Relaxed structures: MgB2GeO6

One point defect at a time was put into MgB2GeO6: B vacancy; O vacancy. The perfect cell has 40 atoms. Its lattice was held, and the atoms relaxed.

A neutral B vacancy in MgB2GeO6 (R-3), 40-atom cell, spin-polarized, relaxed in HSE06:
{"group": "R3", "cell": {"a": 9.135, "c": 14.45}, "sites": [["B", "3a", 0, 0, 0.7562], ["B", "9b", 0.0005, 0.5016, 0.2413], ["B", "9b", 0.1639, 0.8302, 0.0927], ["Ge", "3a", 0, 0, 0.4998], ["Ge", "9b", 0.0025, 0.4998, 0.4969], ["Mg", "3a", 0, 0, 0.0018], ["Mg", "9b", 0.0046, 0.4974, 0.999], ["O", "9b", 0.0087, 0.6861, 0.0869], ["O", "9b", 0.0095, 0.1548, 0.7545], ["O", "9b", 0.0147, 0.1879, 0.093], ["O", "9b", 0.0216, 0.8443, 0.5768], ["O", "9b", 0.0245, 0.3456, 0.5766], ["O", "9b", 0.1559, 0.6771, 0.5771], ["O", "9b", 0.1758, 0.6882, 0.9149], ["O", "9b", 0.1785, 0.4876, 0.0904]]}

A neutral B vacancy in MgB2GeO6 (R-3), 40-atom cell, spin-polarized, relaxed in PBEsol:
{"group": "R3", "cell": {"a": 9.173, "c": 14.41}, "sites": [["B", "3a", 0, 0, 0.7577], ["B", "9b", 0.0007, 0.5022, 0.2416], ["B", "9b", 0.1646, 0.8306, 0.0915], ["Ge", "3a", 0, 0, 0.5004], ["Ge", "9b", 0.1661, 0.3357, 0.8311], ["Mg", "3a", 0, 0, 0.0015], ["Mg", "9b", 0.0075, 0.5009, 0.9996], ["O", "9b", 0.0091, 0.1551, 0.7555], ["O", "9b", 0.0096, 0.657, 0.7545], ["O", "9b", 0.0145, 0.1889, 0.089], ["O", "9b", 0.0193, 0.8416, 0.5776], ["O", "9b", 0.0228, 0.3426, 0.5767], ["O", "9b", 0.155, 0.6767, 0.5779], ["O", "9b", 0.1661, 0.1451, 0.2478], ["O", "9b", 0.1781, 0.4884, 0.0902]]}

A neutral B vacancy in MgB2GeO6 (R-3), 40-atom cell, spin-polarized, relaxed in r2SCAN:
{"group": "R3", "cell": {"a": 9.147, "c": 14.403}, "sites": [["B", "3a", 0, 0, 0.7562], ["B", "9b", 0.0007, 0.5019, 0.2419], ["B", "9b", 0.1639, 0.8299, 0.0921], ["Ge", "3a", 0, 0, 0.4999], ["Ge", "9b", 0.0012, 0.4991, 0.4971], ["Mg", "3a", 0, 0, 0.002], ["Mg", "9b", 0.0058, 0.4985, 0.9988], ["O", "9b", 0.0087, 0.6855, 0.0867], ["O", "9b", 0.0091, 0.1549, 0.7546], ["O", "9b", 0.015, 0.1879, 0.0921], ["O", "9b", 0.0208, 0.8435, 0.5772], ["O", "9b", 0.0242, 0.3449, 0.5769], ["O", "9b", 0.1557, 0.6769, 0.5777], ["O", "9b", 0.1764, 0.1549, 0.248], ["O", "9b", 0.1782, 0.4878, 0.0903]]}

A neutral O vacancy in MgB2GeO6 (R-3), 40-atom cell, relaxed in HSE06:
39
Lattice="-4.5677 2.6372 -4.8166 4.5677 2.6372 -4.8166 0 -5.2743 -4.8166" pbc="T T T"
Ge -2.285 -1.32 -12.031
B -0.001 -0.001 -10.958
O 0.608 1.229 -10.951
O 0.764 -1.141 -10.95
O -1.367 -0.11 -10.876
Mg 4.555 -2.62 -9.632
Mg 2.26 1.318 -9.603
O 1.467 -0.215 -8.408
O -0.623 1.437 -8.394
O 1.367 2.782 -8.354
O 1.65 -2.563 -8.342
O -2.661 -2.428 -8.291
B 2.257 -1.324 -8.328
O 3.64 -1.235 -8.335
O -2.986 -0.115 -8.294
B -0.005 2.655 -8.316
O -0.759 3.812 -8.326
B -2.144 -1.175 -8.137
Ge -0.19 -0.145 -7.335
Ge -2.253 -3.945 -7.215
Ge 4.558 0.009 -7.218
O 0.883 1.162 -6.214
B 2.24 1.286 -6.209
O 0.773 -3.802 -6.081
O -1.353 -2.741 -6.072
B 0.017 -2.657 -6.105
O 0.606 -1.432 -6.111
O 3.032 0.164 -6.145
O -3.688 1.257 -6.096
B -2.314 1.327 -6.092
O -1.679 2.55 -6.114
O 2.848 2.527 -6.121
O -1.56 0.205 -5.971
Mg 0.061 2.476 -4.964
Mg 2.276 -1.281 -4.841
O -0.605 -1.229 -3.521
B 0.013 -0.002 -3.486
O 1.378 0.096 -3.532
O -0.731 1.152 -3.5

A neutral O vacancy in MgB2GeO6 (R-3), 40-atom cell, relaxed in PBEsol:
39
Lattice="-4.5863 2.6479 -4.8032 4.5863 2.6479 -4.8032 0 -5.2958 -4.8032" pbc="T T T"
Ge -2.295 -1.325 -11.997
O 0.762 -1.152 -10.911
B -0.001 -0.001 -10.924
O 0.62 1.231 -10.918
O -1.375 -0.106 -10.833
Mg 4.58 -2.635 -9.599
Mg 2.27 1.323 -9.578
O 1.488 -0.207 -8.393
O -0.633 1.445 -8.381
O 1.649 -2.568 -8.322
O -2.689 -2.442 -8.282
B 2.27 -1.328 -8.307
O 3.661 -1.25 -8.316
O -2.992 -0.11 -8.278
B -0.006 2.665 -8.293
O 1.374 2.785 -8.337
O -0.756 3.834 -8.306
B -2.166 -1.188 -8.119
Ge -0.191 -0.152 -7.321
Ge -2.263 -3.966 -7.193
Ge 4.574 0.011 -7.197
O 0.882 1.173 -6.198
B 2.246 1.291 -6.191
O 0.77 -3.825 -6.056
O -1.36 -2.738 -6.059
B 0.019 -2.668 -6.084
O 0.62 -1.44 -6.081
O 3.039 0.159 -6.123
O -3.705 1.269 -6.077
B -2.323 1.331 -6.076
O 2.867 2.535 -6.094
O -1.679 2.558 -6.093
O -1.569 0.2 -5.947
Mg 0.059 2.497 -4.943
Mg 2.286 -1.285 -4.828
O -0.616 -1.23 -3.518
B 0.012 0 -3.478
O 1.385 0.091 -3.529
O -0.73 1.165 -3.494

A neutral O vacancy in MgB2GeO6 (R-3), 40-atom cell, relaxed in r2SCAN:
39
Lattice="-4.5733 2.6404 -4.8011 4.5733 2.6404 -4.8011 0 -5.2808 -4.8011" pbc="T T T"
Ge -2.288 -1.321 -11.993
O 0.763 -1.146 -10.908
B 0 0 -10.916
O 0.614 1.231 -10.912
O -1.37 -0.107 -10.835
Mg 2.265 1.319 -9.574
O 1.478 -0.209 -8.384
O -0.629 1.438 -8.372
O 1.649 -2.564 -8.317
O -2.682 -2.439 -8.275
B 2.263 -1.325 -8.306
O 3.65 -1.241 -8.31
O -2.992 -0.114 -8.277
B -0.005 2.656 -8.294
O 1.37 2.779 -8.331
O -0.757 3.819 -8.303
B -2.157 -1.184 -8.129
Ge -0.189 -0.147 -7.315
Ge -2.257 -3.953 -7.19
Ge 4.563 0.01 -7.194
O 0.882 1.169 -6.188
B 2.242 1.288 -6.18
O 0.772 -3.81 -6.058
O -1.357 -2.74 -6.053
B 0.017 -2.66 -6.08
O 0.61 -1.434 -6.084
O 3.035 0.161 -6.119
O -3.692 1.261 -6.075
B -2.315 1.328 -6.07
O 2.858 2.531 -6.094
O -1.677 2.553 -6.091
O -1.561 0.201 -5.952
Mg 0.059 2.49 -4.939
Mg -0.005 -5.266 -4.794
Mg 2.278 -1.282 -4.826
O -0.61 -1.229 -3.514
B 0.012 -0.001 -3.481
O 1.381 0.094 -3.525
O -0.732 1.158 -3.492
